Relaxed crystal structures

Bi2ZnCl4 (R-3c), relaxed in r2SCAN+rVV10:
{"group": "R-3c", "cell": {"a": 11.505, "c": 32.827}, "sites": [["Bi", "6b", 0, 0, 0], ["Bi", "12c", 0, 0, 0.3218], ["Bi", "18e", 0.8361, 0, 0.25], ["Zn", "18e", 0.4432, 0, 0.25], ["Cl", "36f", 0.6324, 0.1152, 0.2908], ["Cl", "36f", 0.2753, 0.8684, 0.2911]]}

Bi2SiS4 (Ccce), relaxed in r2SCAN+rVV10:
{"group": "Ccce", "origin": 1, "cell": {"a": 12.247, "b": 7.484, "c": 7.452}, "sites": [["Bi", "8e", 0.1255, 0, 0], ["Si", "4b", 0, 0, 0.5], ["S", "16i", 0.1135, 0.1549, 0.6547]]}

Bi2SCl4 (P21/m), relaxed in r2SCAN+rVV10:
{"group": "P2_1/m", "cell": {"a": 10.355, "b": 3.996, "c": 9.254, "beta": 112.19}, "sites": [["Bi", "2e", 0.1779, 0.25, 0.0519], ["Bi", "2e", 0.3286, 0.75, 0.611], ["S", "2e", 0.9229, 0.25, 0.8276], ["Cl", "2e", 0.2105, 0.75, 0.835], ["Cl", "2e", 0.4786, 0.25, 0.8159], ["Cl", "2e", 0.3764, 0.25, 0.3855], ["Cl", "2e", 0.1333, 0.25, 0.5223]]}

Bi2SiO4 (Ccce), relaxed in r2SCAN+rVV10:
{"group": "Ccce", "origin": 1, "cell": {"a": 11.667, "b": 6.149, "c": 6.153}, "sites": [["Bi", "8e", 0.1259, 0, 0], ["Si", "4b", 0, 0, 0.5], ["O", "16i", 0.0882, 0.1477, 0.6477]]}

Bi2MnO4 (P42/mbc), relaxed in r2SCAN+rVV10:
{"group": "P4_2/mbc", "cell": {"a": 8.592, "c": 6.192}, "sites": [["Mn", "4d", 0, 0.5, 0.25], ["Bi", "8h", 0.1696, 0.1604, 0], ["O", "8g", 0.6732, 0.1732, 0.25], ["O", "8h", 0.089, 0.6507, 0]]}

Bi2MnO4 (P42/mbc), relaxed in r2SCANh:
{"group": "P4_2/mbc", "cell": {"a": 8.708, "c": 6.221}, "sites": [["Mn", "4d", 0, 0.5, 0.25], ["Bi", "8h", 0.174, 0.1633, 0], ["O", "8g", 0.6754, 0.1754, 0.25], ["O", "8h", 0.0907, 0.649, 0]]}

Bi2NiO4 (P42/mbc), relaxed in r2SCAN:
{"group": "P4_2/mbc", "cell": {"a": 8.428, "c": 6.206}, "sites": [["Ni", "4d", 0, 0.5, 0.25], ["Bi", "8h", 0.166, 0.1602, 0], ["O", "8g", 0.6722, 0.1722, 0.25], ["O", "8h", 0.0901, 0.6389, 0]]}

Bi2NiO4 (P4/ncc), relaxed in r2SCAN+rVV10:
{"group": "P4/ncc", "origin": 2, "cell": {"a": 8.251, "c": 5.865}, "sites": [["Bi", "8f", 0.9142, 0.0858, 0.25], ["Ni", "4c", 0.25, 0.25, 0.0796], ["O", "16g", 0.0492, 0.3526, 0.088]]}
